Relaxed structures from a DFT study of an adatom of Ni on free-standing monolayer 1T-PtSe2

They can include metastable forms and reference structures, such as a clean host or a free molecule. Learned potentials proposed many of the starting structures, and made any amorphous part.

A slab (NiPt25Se50, charge +1, net moment 1 μB), relaxed in r2SCAN+rVV10:
76
Lattice="18.4222 0 0 -9.2111 15.9541 0 0 0 19" pbc="T T F"
Se 7.349 4.217 7.938
Se 5.518 7.423 7.892
Se 9.207 7.407 7.881
Se 12.895 7.432 7.908
Se -3.672 10.639 7.938
Se 7.373 10.648 7.883
Se 11.073 10.617 7.882
Se 3.684 10.66 7.92
Se 9.258 13.771 7.89
Se 5.495 1.046 7.985
Se 9.22 1.046 7.973
Se 3.622 4.197 7.991
Se 11.08 4.215 7.966
Se 14.757 4.223 8.01
Se -1.832 7.448 7.966
Se 1.827 7.44 7.951
Se 0.004 10.649 7.953
Se -5.519 13.837 7.957
Se -1.837 13.829 7.966
Se 1.851 13.841 7.981
Se 5.533 13.898 7.997
Se 12.941 1.049 8.054
Se 1.759 1.051 8.096
Se 16.588 1.086 8.115
Se -0.026 4.246 8.077
Pt 7.362 6.365 9.228
Pt 11.046 6.371 9.238
Pt 9.213 9.548 9.189
Pt 5.536 9.567 9.21
Pt 12.898 9.563 9.237
Pt 7.403 12.734 9.214
Pt 11.067 12.728 9.242
Pt 5.508 3.175 9.295
Pt 9.204 3.183 9.276
Pt 12.887 3.195 9.338
Pt -3.692 6.4 9.279
Pt 0.003 6.411 9.326
Pt 3.683 6.378 9.255
Pt -1.837 9.584 9.277
Pt 1.853 9.583 9.26
Pt -3.681 12.76 9.277
Pt 0.006 12.767 9.29
Pt 3.698 12.77 9.286
Pt 9.194 15.802 9.314
Pt -5.547 15.939 9.327
Pt -1.849 15.95 9.294
Pt 1.842 15.952 9.326
Pt 14.738 0.001 9.431
Pt 1.818 3.185 9.411
Pt -1.858 3.279 9.45
Se 7.376 8.497 10.53
Se 11.034 8.501 10.535
Se 9.22 11.649 10.542
Se 7.364 2.133 10.607
Se 11.03 2.137 10.643
Se 5.529 5.325 10.582
Se 9.198 5.325 10.574
Se 1.875 5.372 10.648
Se 12.876 5.35 10.608
Se -3.697 8.525 10.586
Se 0.016 8.548 10.611
Se 3.716 8.514 10.554
Se -5.529 11.675 10.58
Se -1.842 11.702 10.606
Se 1.862 11.696 10.597
Se 5.564 11.678 10.558
Se -7.37 14.814 10.647
Se -3.686 14.878 10.617
Se -0.01 14.89 10.624
Se 3.694 2.109 10.671
Se -1.876 5.435 10.678
Se 3.656 14.862 10.679
Ni 16.881 1.086 10.832
Se 14.706 2.171 10.837
Se 7.344 14.758 10.812
Se 0.016 2.646 11.119

A slab (NiPt25Se50, charge +1, net moment 3 μB), relaxed in r2SCAN+rVV10:
76
Lattice="18.4222 0 0 -9.2111 15.9541 0 0 0 19" pbc="T T F"
Se 9.206 13.661 7.842
Se 5.511 7.42 7.926
Se 9.199 7.406 7.898
Se 12.888 7.44 7.91
Se -3.676 10.647 7.938
Se 7.35 10.631 7.912
Se 11.059 10.609 7.882
Se 3.683 10.656 7.95
Se -5.521 13.846 7.948
Se 5.517 1.064 7.991
Se 9.236 1.052 7.983
Se 3.612 4.198 8.033
Se 7.351 4.221 7.962
Se 11.089 4.215 7.98
Se 14.761 4.252 8.012
Se 1.825 7.443 7.984
Se -1.831 7.461 7.984
Se 0.006 10.656 7.966
Se -1.83 13.84 7.969
Se 1.858 13.845 7.992
Se 5.534 13.892 8.021
Se 12.96 1.048 8.061
Se 1.795 1.093 8.094
Se 16.615 1.122 8.123
Se -0.029 4.267 8.109
Pt 11.046 6.373 9.244
Pt 9.207 9.545 9.205
Pt 5.526 9.559 9.247
Pt 12.892 9.572 9.237
Pt 11.056 12.727 9.226
Pt 7.375 0.004 9.303
Pt 11.07 0.002 9.335
Pt 5.51 3.18 9.321
Pt 9.216 3.187 9.29
Pt 12.904 3.202 9.334
Pt -3.699 6.422 9.288
Pt 3.676 6.378 9.293
Pt 7.36 6.365 9.255
Pt -1.842 9.599 9.288
Pt 1.848 9.589 9.288
Pt 7.381 12.719 9.252
Pt -3.683 12.771 9.272
Pt 0.007 12.776 9.3
Pt 3.695 12.77 9.308
Pt 9.264 15.839 9.305
Pt -5.525 15.951 9.321
Pt 14.754 -0.001 9.442
Pt -0.004 6.428 9.359
Pt 1.801 3.203 9.456
Pt -1.87 3.317 9.477
Se 11.038 8.502 10.54
Se 7.376 2.138 10.621
Se 5.528 5.327 10.615
Se 9.205 5.326 10.593
Se 12.88 5.354 10.614
Se -3.704 8.546 10.598
Se 3.7 8.514 10.595
Se 7.375 8.496 10.559
Se 0.005 8.568 10.636
Se 9.224 11.646 10.55
Se -5.532 11.689 10.574
Se -1.847 11.718 10.61
Se 1.855 11.705 10.618
Se 5.542 11.672 10.604
Se -7.353 14.819 10.607
Se -3.675 14.883 10.618
Se 0.003 14.898 10.634
Ni 16.82 1.095 10.744
Se 3.692 2.109 10.69
Se 11.052 2.141 10.65
Se 1.861 5.387 10.694
Se -1.891 5.468 10.71
Se 3.672 14.864 10.691
Se 7.411 14.746 10.805
Se 14.705 2.161 10.894
Se -0.04 2.713 11.158

A slab (NiPt25Se50, charge +1, net moment 3 μB), relaxed in r2SCAN+rVV10:
76
Lattice="18.4222 0 0 -9.2111 15.9541 0 0 0 19" pbc="T T F"
Se 7.373 4.258 7.532
Se 11.05 4.258 7.533
Se 9.211 7.442 7.532
Se 5.52 1.046 7.593
Se 9.212 1.043 7.573
Se 12.904 1.046 7.594
Se 1.876 1.084 7.587
Se 16.549 1.084 7.588
Se 3.665 4.259 7.593
Se 14.757 4.26 7.592
Se -1.826 7.446 7.625
Se 1.826 7.446 7.625
Se 5.508 7.458 7.572
Se 12.915 7.457 7.571
Se 0 10.638 7.636
Se -3.677 10.652 7.625
Se 3.677 10.652 7.625
Se 7.357 10.654 7.592
Se 11.066 10.651 7.591
Se -1.851 13.815 7.625
Se 1.851 13.815 7.626
Se 9.212 13.792 7.589
Se 0 4.228 7.655
Se -5.551 13.843 7.655
Se 5.551 13.843 7.656
Pt 0.002 0.002 8.812
Pt 7.368 0.002 8.923
Pt 11.056 0.002 8.923
Pt 5.534 3.197 8.886
Pt 9.211 3.192 8.867
Pt 12.889 3.197 8.886
Pt -3.684 6.381 8.922
Pt 3.684 6.381 8.921
Pt 7.369 6.383 8.866
Pt 11.054 6.383 8.866
Pt -5.528 9.575 8.921
Pt 5.529 9.576 8.921
Pt 9.211 9.565 8.885
Pt 3.695 0.039 8.962
Pt 14.728 0.039 8.962
Pt 1.88 3.182 8.961
Pt 16.543 3.183 8.96
Pt 0 6.373 8.962
Pt -1.843 9.574 8.952
Pt 1.843 9.574 8.952
Pt 7.397 12.737 8.96
Pt 11.026 12.737 8.961
Pt -3.693 12.77 8.962
Pt 0 12.766 8.953
Pt 3.693 12.77 8.963
Se 7.379 2.15 10.212
Se 11.044 2.15 10.213
Se 5.55 5.318 10.211
Se 9.211 5.32 10.182
Se 12.872 5.318 10.211
Se 7.383 8.491 10.211
Se 11.04 8.491 10.21
Se 0.002 2.095 10.337
Se 3.731 2.157 10.276
Se 14.691 2.157 10.276
Se -1.86 5.316 10.279
Se 1.861 5.316 10.278
Se -3.701 8.501 10.253
Se 0 8.505 10.277
Se 3.701 8.501 10.252
Se 9.211 11.646 10.276
Se -5.539 11.688 10.278
Se -1.847 11.704 10.278
Se 1.847 11.704 10.278
Se 5.54 11.688 10.278
Se -7.397 14.911 10.338
Se -3.678 14.909 10.279
Se 0.001 14.911 10.253
Se 3.679 14.909 10.28
Se 7.401 14.909 10.335
Ni 0 0.003 11.468

A slab (NiPt25Se50, charge +2, net moment 2 μB), relaxed in HSE06:
76
Lattice="18.4601 0 0 -9.23 15.9869 0 0 0 19" pbc="T T F"
Se 7.374 4.258 7.523
Se 11.086 4.258 7.523
Se 9.23 7.472 7.523
Se 5.51 1.035 7.604
Se 9.23 1.039 7.566
Se 12.951 1.035 7.604
Se 1.883 1.087 7.557
Se 16.577 1.087 7.557
Se 0 4.243 7.644
Se 3.651 4.254 7.604
Se 14.809 4.254 7.604
Se -1.828 7.461 7.624
Se 1.828 7.461 7.624
Se 5.515 7.474 7.566
Se 12.946 7.474 7.566
Se -3.682 10.673 7.624
Se 0 10.658 7.637
Se 3.683 10.673 7.624
Se 7.372 10.698 7.604
Se 11.089 10.698 7.604
Se -1.854 13.84 7.624
Se 1.855 13.84 7.624
Se 9.23 13.813 7.557
Se -5.555 13.866 7.644
Se 5.556 13.865 7.644
Pt 0 0 8.764
Pt 9.23 3.199 8.831
Pt 7.385 6.394 8.831
Pt 11.075 6.394 8.831
Pt 3.7 0.034 8.937
Pt 7.384 0.001 8.896
Pt 11.077 0.001 8.896
Pt 14.761 0.034 8.937
Pt 1.879 3.187 8.937
Pt 5.551 3.205 8.858
Pt 12.909 3.205 8.858
Pt 16.581 3.187 8.937
Pt -3.692 6.394 8.896
Pt 0 6.387 8.94
Pt 3.693 6.394 8.896
Pt -5.539 9.592 8.896
Pt -1.846 9.592 8.931
Pt 1.846 9.592 8.931
Pt 5.539 9.592 8.896
Pt 9.23 9.577 8.858
Pt -3.699 12.794 8.939
Pt 0 12.79 8.931
Pt 3.699 12.793 8.94
Pt 7.409 12.766 8.937
Pt 11.051 12.766 8.937
Se 9.23 5.329 10.124
Se 3.74 2.159 10.223
Se 7.397 2.159 10.161
Se 11.063 2.159 10.161
Se 14.721 2.159 10.223
Se -1.865 5.322 10.234
Se 1.865 5.322 10.234
Se 5.568 5.327 10.161
Se 12.893 5.327 10.161
Se -3.713 8.514 10.203
Se 0 8.521 10.236
Se 3.713 8.514 10.203
Se 7.401 8.502 10.161
Se 11.06 8.502 10.161
Se -5.553 11.711 10.234
Se -1.851 11.727 10.235
Se 1.851 11.727 10.236
Se 5.554 11.711 10.234
Se 9.23 11.669 10.223
Se -3.688 14.941 10.234
Se 0 14.945 10.203
Se 3.689 14.941 10.234
Se 0 2.077 10.254
Se -7.431 14.948 10.253
Se 7.432 14.948 10.253
Ni 0.001 0 11.477

A slab (NiPt25Se50, charge +2, net moment 2 μB), relaxed in HSE06:
76
Lattice="18.4601 0 0 -9.23 15.9869 0 0 0 19" pbc="T T F"
Se 5.525 1.041 8.026
Se 9.246 1.045 8.031
Se 3.637 4.231 8.024
Se 11.121 4.238 8.028
Se 7.38 4.253 7.965
Se 1.817 7.457 8.035
Se 5.523 7.47 7.968
Se 9.238 7.47 7.965
Se 12.949 7.458 8.032
Se 3.681 10.686 8.034
Se 7.384 10.723 8.024
Se 11.092 10.682 8.025
Se -1.845 7.464 8.091
Se -3.676 10.661 8.065
Se -0.007 10.662 8.069
Se -5.525 13.848 8.078
Se -1.841 13.841 8.065
Se 1.844 13.853 8.09
Se 1.799 1.006 8.164
Se 12.974 1.027 8.181
Se -0.07 4.24 8.174
Se 14.827 4.238 8.181
Se 5.521 13.929 8.173
Se 9.259 13.925 8.161
Se 16.621 1.061 8.367
Pt 7.385 0 9.34
Pt 5.539 3.199 9.293
Pt 9.221 3.203 9.297
Pt 3.695 6.393 9.297
Pt 7.381 6.397 9.26
Pt 11.068 6.4 9.297
Pt -5.537 9.592 9.34
Pt 1.849 9.591 9.345
Pt 5.542 9.592 9.297
Pt 9.23 9.592 9.292
Pt 1.86 3.187 9.392
Pt 12.897 3.211 9.412
Pt -3.698 6.42 9.4
Pt 0.004 6.415 9.401
Pt -1.843 9.599 9.383
Pt -7.359 12.774 9.387
Pt -3.68 12.783 9.378
Pt -0.004 12.784 9.383
Pt 3.677 12.777 9.399
Pt 7.399 12.785 9.389
Pt -5.511 15.974 9.388
Pt 1.821 15.98 9.4
Pt -1.842 3.285 9.609
Pt -9.149 15.937 9.574
Pt 5.465 15.938 9.608
Se 7.379 2.16 10.6
Se 5.555 5.336 10.582
Se 9.208 5.342 10.583
Se 3.722 8.51 10.603
Se 7.387 8.51 10.582
Se 11.049 8.518 10.6
Se 3.736 2.146 10.661
Se 11.02 2.156 10.67
Se 1.888 5.339 10.661
Se 12.873 5.365 10.67
Se -3.711 8.547 10.676
Se 0.021 8.543 10.678
Se -5.529 11.7 10.67
Se -1.844 11.723 10.689
Se 1.843 11.698 10.677
Se 5.551 11.684 10.66
Se 9.239 11.681 10.659
Se -3.666 14.926 10.67
Se -0.028 14.927 10.675
Se -1.851 5.443 10.775
Se -7.292 14.868 10.764
Se 3.591 14.869 10.775
Ni 16.628 1.062 10.935
Se 14.591 2.236 10.997
Se 0.138 2.291 11.033
Se 7.318 14.726 11.035

A slab (NiPt25Se50, charge +1, net moment 1 μB), relaxed in HSE06:
76
Lattice="18.4601 0 0 -9.23 15.9869 0 0 0 19" pbc="T T F"
Se 1.879 1.086 7.545
Se 16.576 1.091 7.546
Se 9.233 13.809 7.545
Se 5.524 1.05 7.598
Se 9.23 1.053 7.583
Se 12.937 1.051 7.602
Se -0.002 4.26 7.61
Se 3.672 4.26 7.598
Se 7.378 4.259 7.562
Se 11.078 4.259 7.562
Se 14.781 4.264 7.596
Se -1.838 7.463 7.61
Se 1.838 7.463 7.61
Se 5.527 7.467 7.583
Se 9.228 7.464 7.561
Se 12.932 7.466 7.582
Se -3.686 10.663 7.609
Se 0.001 10.659 7.619
Se 3.688 10.666 7.612
Se 7.378 10.678 7.601
Se 11.084 10.669 7.594
Se -1.848 13.847 7.609
Se 1.851 13.848 7.612
Se -5.542 13.856 7.609
Se 5.545 13.86 7.616
Pt 0.001 0.001 8.76
Pt 3.697 0.017 8.905
Pt 7.384 0 8.897
Pt 11.076 0.001 8.898
Pt 14.762 0.022 8.913
Pt 1.863 3.194 8.906
Pt 5.543 3.201 8.878
Pt 9.229 3.198 8.868
Pt 12.913 3.203 8.878
Pt 16.593 3.2 8.907
Pt -3.694 6.397 8.897
Pt 0 6.393 8.917
Pt 3.692 6.395 8.897
Pt 7.384 6.393 8.868
Pt 11.074 6.394 8.866
Pt -5.537 9.589 8.896
Pt -1.845 9.593 8.916
Pt 1.847 9.593 8.916
Pt 5.539 9.591 8.898
Pt 9.23 9.582 8.877
Pt -3.694 12.79 8.916
Pt 0.001 12.79 8.916
Pt 3.697 12.792 8.92
Pt 7.4 12.773 8.912
Pt 11.067 12.769 8.906
Se -0.009 2.092 10.189
Se 3.709 2.141 10.204
Se 7.388 2.144 10.182
Se 11.069 2.145 10.183
Se 14.747 2.149 10.206
Se -1.856 5.328 10.214
Se 1.854 5.324 10.213
Se 5.551 5.327 10.182
Se 9.229 5.328 10.166
Se 12.907 5.329 10.181
Se -3.701 8.521 10.204
Se 0.001 8.524 10.219
Se 3.703 8.52 10.203
Se 7.392 8.513 10.183
Se 11.068 8.513 10.181
Se -5.544 11.716 10.213
Se -1.848 11.726 10.219
Se 1.85 11.726 10.22
Se 5.548 11.717 10.217
Se 9.234 11.697 10.205
Se -7.422 14.932 10.189
Se -3.694 14.93 10.212
Se -0.001 14.934 10.203
Se 3.691 14.933 10.218
Se 7.415 14.938 10.198
Ni 0.007 0.003 11.455

A slab (NiPt25Se50, charge +1, net moment 1 μB), relaxed in HSE06:
76
Lattice="18.4601 0 0 -9.23 15.9869 0 0 0 19" pbc="T T F"
Se 1.863 1.082 7.529
Se 5.541 1.066 7.532
Se 9.234 1.066 7.532
Se 12.912 1.082 7.529
Se 16.618 1.077 7.475
Se 0.019 4.274 7.532
Se 7.388 4.268 7.518
Se 14.756 4.274 7.532
Se -1.842 7.466 7.541
Se 1.845 7.469 7.535
Se 5.54 7.471 7.52
Se 9.236 7.471 7.52
Se 12.931 7.469 7.535
Se -3.688 10.663 7.543
Se 0.003 10.663 7.543
Se 3.692 10.667 7.536
Se 11.084 10.668 7.536
Se 5.546 13.844 7.535
Se 9.229 13.844 7.535
Se -5.536 13.86 7.54
Se -1.842 13.859 7.541
Se 1.851 13.86 7.54
Se 3.671 4.256 7.55
Se 11.105 4.256 7.551
Se 7.388 10.705 7.563
Pt 0.008 0.006 8.798
Pt 3.7 0.007 8.839
Pt 7.388 0.006 8.839
Pt 11.075 0.007 8.839
Pt 14.767 0.006 8.798
Pt -1.842 3.21 8.803
Pt 5.544 3.205 8.827
Pt 9.232 3.205 8.827
Pt -3.692 6.403 8.842
Pt 0.007 6.403 8.842
Pt 3.698 6.402 8.829
Pt 7.388 6.401 8.821
Pt 11.078 6.402 8.829
Pt -5.534 9.598 8.842
Pt -1.842 9.598 8.845
Pt 1.85 9.598 8.841
Pt 5.542 9.597 8.832
Pt 9.233 9.597 8.832
Pt -7.38 12.792 8.843
Pt -3.688 12.795 8.844
Pt 0.003 12.795 8.843
Pt 3.695 12.792 8.843
Pt 1.864 3.209 8.866
Pt 12.911 3.209 8.866
Pt 7.388 12.779 8.878
Se -0.057 2.105 10.14
Se 7.388 2.148 10.127
Se 14.833 2.104 10.14
Se -1.842 5.326 10.134
Se 5.549 5.338 10.13
Se 9.227 5.338 10.131
Se -3.69 8.531 10.146
Se 0.006 8.531 10.146
Se 3.706 8.527 10.129
Se 7.388 8.524 10.135
Se 11.07 8.527 10.129
Se -5.536 11.729 10.146
Se -1.842 11.73 10.146
Se 1.851 11.729 10.146
Se -7.39 14.935 10.132
Se -3.688 14.929 10.144
Se 0.003 14.929 10.144
Se 3.705 14.934 10.132
Se 7.388 15.015 10.136
Se 3.712 2.137 10.15
Se 11.064 2.137 10.151
Se 1.858 5.346 10.151
Se 12.917 5.346 10.152
Se 5.532 11.716 10.159
Se 9.244 11.716 10.16
Ni 16.617 1.066 11.525

A slab (NiPt25Se50, charge +1, net moment 3 μB), relaxed in HSE06:
76
Lattice="18.4601 0 0 -9.23 15.9869 0 0 0 19" pbc="T T F"
Se 9.224 13.675 7.838
Se 7.364 4.225 7.945
Se 5.521 7.437 7.907
Se 9.219 7.416 7.877
Se 12.919 7.452 7.903
Se 11.086 10.626 7.869
Se -3.681 10.666 7.936
Se 3.687 10.684 7.948
Se 7.365 10.657 7.9
Se -5.532 13.874 7.948
Se 9.258 1.049 7.982
Se 5.526 1.061 7.99
Se 3.614 4.203 8.029
Se 11.119 4.216 7.973
Se 14.794 4.25 8.03
Se -1.834 7.473 7.99
Se 1.822 7.46 7.983
Se 0.005 10.678 7.967
Se -1.832 13.866 7.968
Se 1.866 13.876 7.997
Se 5.55 13.931 8.034
Se 12.998 1.048 8.08
Se 1.79 1.095 8.121
Se 16.661 1.132 8.148
Se -0.035 4.272 8.133
Pt 7.374 6.376 9.213
Pt 11.067 6.385 9.21
Pt 5.536 9.576 9.213
Pt 9.226 9.558 9.166
Pt 12.919 9.588 9.209
Pt 7.398 12.73 9.232
Pt 11.082 12.741 9.198
Pt -3.688 12.794 9.249
Pt 7.391 0.001 9.278
Pt 11.094 0.003 9.32
Pt 5.522 3.186 9.291
Pt 9.23 3.192 9.258
Pt 12.918 3.213 9.327
Pt -3.707 6.433 9.271
Pt -0.004 6.443 9.346
Pt 3.685 6.394 9.26
Pt -1.845 9.618 9.267
Pt 1.852 9.61 9.264
Pt 0.009 12.802 9.279
Pt 3.706 12.798 9.29
Pt 9.28 15.867 9.312
Pt -5.535 15.981 9.305
Pt 14.798 0.006 9.443
Pt 1.814 3.222 9.451
Pt -1.87 3.318 9.486
Se 9.219 5.338 10.533
Se 3.712 8.53 10.541
Se 7.39 8.508 10.497
Se 11.057 8.516 10.483
Se -5.541 11.708 10.526
Se 9.247 11.653 10.498
Se 7.39 2.143 10.569
Se 11.06 2.149 10.609
Se 5.542 5.341 10.557
Se 12.895 5.373 10.57
Se -3.713 8.562 10.553
Se 0.006 8.589 10.596
Se -1.85 11.742 10.566
Se 1.86 11.729 10.575
Se 5.553 11.684 10.559
Se -7.363 14.835 10.564
Se -3.678 14.91 10.574
Se 0.003 14.928 10.591
Se 3.711 2.115 10.65
Se 1.877 5.41 10.653
Se -1.898 5.481 10.677
Se 3.685 14.898 10.654
Ni 16.902 1.111 10.837
Se 14.712 2.175 10.848
Se 7.425 14.753 10.763
Se -0.017 2.794 11.162

A slab (NiPt25Se50, charge +1, net moment 3 μB), relaxed in HSE06:
76
Lattice="18.4601 0 0 -9.23 15.9869 0 0 0 19" pbc="T T F"
Se 5.529 1.046 7.544
Se 9.231 1.045 7.521
Se 12.932 1.046 7.544
Se 1.877 1.083 7.541
Se 16.584 1.083 7.541
Se 3.671 4.265 7.544
Se 7.388 4.266 7.482
Se 11.073 4.266 7.482
Se 14.79 4.265 7.544
Se 5.521 7.471 7.521
Se 9.23 7.457 7.482
Se 12.94 7.471 7.521
Se 7.372 10.677 7.545
Se 11.089 10.676 7.544
Se 9.23 13.82 7.54
Se 0 4.238 7.605
Se -1.83 7.46 7.573
Se 1.831 7.46 7.573
Se -3.685 10.672 7.573
Se 0.001 10.658 7.582
Se 3.686 10.672 7.573
Se -1.854 13.843 7.573
Se 1.855 13.842 7.574
Se -5.559 13.868 7.605
Se 5.56 13.868 7.605
Pt 0 0 8.764
Pt 7.385 0.001 8.849
Pt 11.076 0.001 8.849
Pt 5.549 3.204 8.813
Pt 9.231 3.199 8.794
Pt 12.912 3.204 8.813
Pt -3.693 6.395 8.848
Pt 3.694 6.395 8.848
Pt 7.386 6.395 8.794
Pt 11.075 6.394 8.794
Pt -5.538 9.592 8.848
Pt 5.539 9.592 8.849
Pt 9.23 9.58 8.813
Pt 3.708 0.036 8.89
Pt 14.753 0.036 8.891
Pt 1.885 3.193 8.89
Pt 16.576 3.193 8.89
Pt 0 6.387 8.889
Pt -1.846 9.592 8.877
Pt 1.847 9.592 8.877
Pt -3.698 12.794 8.889
Pt 0 12.79 8.877
Pt 3.699 12.794 8.889
Pt 7.408 12.759 8.891
Pt 11.053 12.759 8.89
Se 7.395 2.154 10.117
Se 11.066 2.153 10.117
Se 5.562 5.328 10.117
Se 9.23 5.329 10.088
Se 12.899 5.328 10.117
Se 7.398 8.507 10.117
Se 11.063 8.507 10.117
Se 0 2.09 10.22
Se 3.745 2.162 10.177
Se 14.716 2.162 10.177
Se -1.865 5.329 10.183
Se 1.866 5.329 10.184
Se -3.707 8.517 10.156
Se 0 8.523 10.181
Se 3.708 8.517 10.156
Se -5.548 11.707 10.184
Se -1.848 11.726 10.181
Se 1.849 11.725 10.182
Se 5.549 11.707 10.184
Se 9.231 11.664 10.177
Se -7.419 14.941 10.221
Se -3.682 14.939 10.184
Se 0 14.94 10.156
Se 3.683 14.939 10.184
Se 7.42 14.942 10.222
Ni 0.002 0.002 11.518

A slab (NiPt25Se50), relaxed in HSE06:
76
Lattice="18.4601 0 0 -9.23 15.9869 0 0 0 19" pbc="T T F"
Se 1.928 1.113 7.632
Se 16.532 1.113 7.632
Se 9.231 13.761 7.632
Se 5.556 1.069 7.757
Se 9.23 1.062 7.773
Se 12.904 1.069 7.757
Se 0 4.26 7.751
Se 3.704 4.277 7.757
Se 7.389 4.266 7.761
Se 11.072 4.266 7.761
Se 14.757 4.278 7.757
Se -1.846 7.46 7.774
Se 1.846 7.46 7.773
Se 5.535 7.463 7.773
Se 9.231 7.455 7.761
Se 12.926 7.463 7.773
Se 7.378 10.642 7.756
Se 11.083 10.642 7.757
Se -3.692 10.659 7.774
Se 0 10.658 7.775
Se 3.693 10.659 7.773
Se -5.541 13.857 7.752
Se -1.846 13.855 7.774
Se 1.847 13.856 7.773
Se 5.542 13.858 7.751
Pt 0 0 8.771
Pt 3.689 0.016 9.036
Pt 14.771 0.016 9.036
Pt 1.858 3.187 9.036
Pt 16.602 3.187 9.036
Pt 7.4 12.784 9.035
Pt 11.061 12.784 9.037
Pt 7.384 0.001 9.073
Pt 11.077 0.001 9.073
Pt 5.545 3.201 9.057
Pt 9.231 3.198 9.067
Pt 12.916 3.201 9.057
Pt -3.692 6.395 9.074
Pt 0 6.387 9.069
Pt 3.693 6.394 9.073
Pt 7.385 6.395 9.067
Pt 11.076 6.395 9.067
Pt -5.538 9.592 9.074
Pt -1.846 9.592 9.076
Pt 1.847 9.592 9.076
Pt 5.539 9.592 9.073
Pt 9.23 9.585 9.057
Pt -3.699 12.794 9.069
Pt 0 12.79 9.076
Pt 3.7 12.794 9.068
Se 0.001 2.031 10.288
Se 3.69 2.131 10.344
Se 14.77 2.131 10.344
Se 9.23 11.726 10.344
Se -7.47 14.972 10.29
Se 7.472 14.971 10.288
Se 7.383 2.136 10.37
Se 11.078 2.136 10.371
Se -1.842 5.309 10.367
Se 1.843 5.309 10.366
Se 5.541 5.326 10.37
Se 9.23 5.329 10.369
Se 12.92 5.326 10.371
Se -3.691 8.527 10.381
Se 0.001 8.52 10.375
Se 3.692 8.527 10.38
Se 7.389 8.526 10.37
Se 11.072 8.526 10.37
Se -5.553 11.737 10.367
Se -1.851 11.727 10.376
Se 1.852 11.727 10.375
Se 5.554 11.737 10.366
Se -3.711 14.929 10.367
Se 0 14.921 10.38
Se 3.711 14.928 10.367
Ni 0.001 -0.001 11.368

A slab (NiPt25Se50), relaxed in HSE06:
76
Lattice="18.4601 0 0 -9.23 15.9869 0 0 0 19" pbc="T T F"
Se 5.534 1.064 8.007
Se 9.235 1.064 8.007
Se 3.694 4.265 8.003
Se 7.385 4.262 7.988
Se 11.075 4.265 8.004
Se -1.846 7.457 8.031
Se 1.842 7.458 8.008
Se 5.538 7.461 7.988
Se 9.232 7.461 7.988
Se 12.927 7.458 8.008
Se -3.689 10.659 8.014
Se -0.002 10.659 8.014
Se 3.693 10.663 8.007
Se 7.385 10.655 8.003
Se 11.077 10.663 8.008
Se -5.54 13.857 8.031
Se -1.845 13.853 8.014
Se 1.849 13.857 8.031
Se 1.825 1.056 8.075
Se 12.945 1.056 8.075
Se -0.019 4.25 8.075
Se 14.788 4.25 8.075
Se 5.541 13.88 8.074
Se 9.229 13.88 8.075
Se 16.615 1.066 8.191
Pt 7.385 0 9.31
Pt 1.859 3.205 9.342
Pt 5.544 3.201 9.299
Pt 9.225 3.201 9.299
Pt 12.91 3.205 9.343
Pt -3.693 6.404 9.339
Pt 0.002 6.404 9.339
Pt 3.698 6.398 9.299
Pt 7.385 6.395 9.289
Pt 11.071 6.398 9.3
Pt -5.538 9.592 9.31
Pt -1.845 9.595 9.322
Pt 1.847 9.592 9.31
Pt 5.539 9.586 9.299
Pt 9.231 9.586 9.3
Pt -7.376 12.784 9.339
Pt -3.689 12.788 9.321
Pt -0.002 12.788 9.321
Pt 3.686 12.784 9.338
Pt 7.385 12.775 9.342
Pt -5.529 15.984 9.339
Pt 1.838 15.984 9.338
Pt -1.846 3.24 9.441
Pt -9.193 15.966 9.44
Pt 5.503 15.966 9.44
Se 3.715 2.14 10.626
Se 7.385 2.136 10.605
Se 11.054 2.14 10.626
Se 1.865 5.345 10.626
Se 5.546 5.333 10.599
Se 9.223 5.333 10.599
Se 12.904 5.345 10.627
Se -3.697 8.54 10.624
Se 0.006 8.54 10.624
Se 3.696 8.524 10.605
Se 7.384 8.518 10.599
Se 11.073 8.525 10.606
Se -5.529 11.712 10.624
Se -1.845 11.724 10.624
Se 1.838 11.712 10.624
Se 5.534 11.7 10.626
Se 9.235 11.7 10.626
Se -3.677 14.92 10.624
Se -0.014 14.92 10.624
Se -1.845 5.393 10.68
Se -7.328 14.889 10.68
Se 3.638 14.89 10.679
Se 0.092 2.184 10.819
Se 14.679 2.184 10.817
Se 7.385 14.816 10.817
Ni 16.616 1.066 11.012
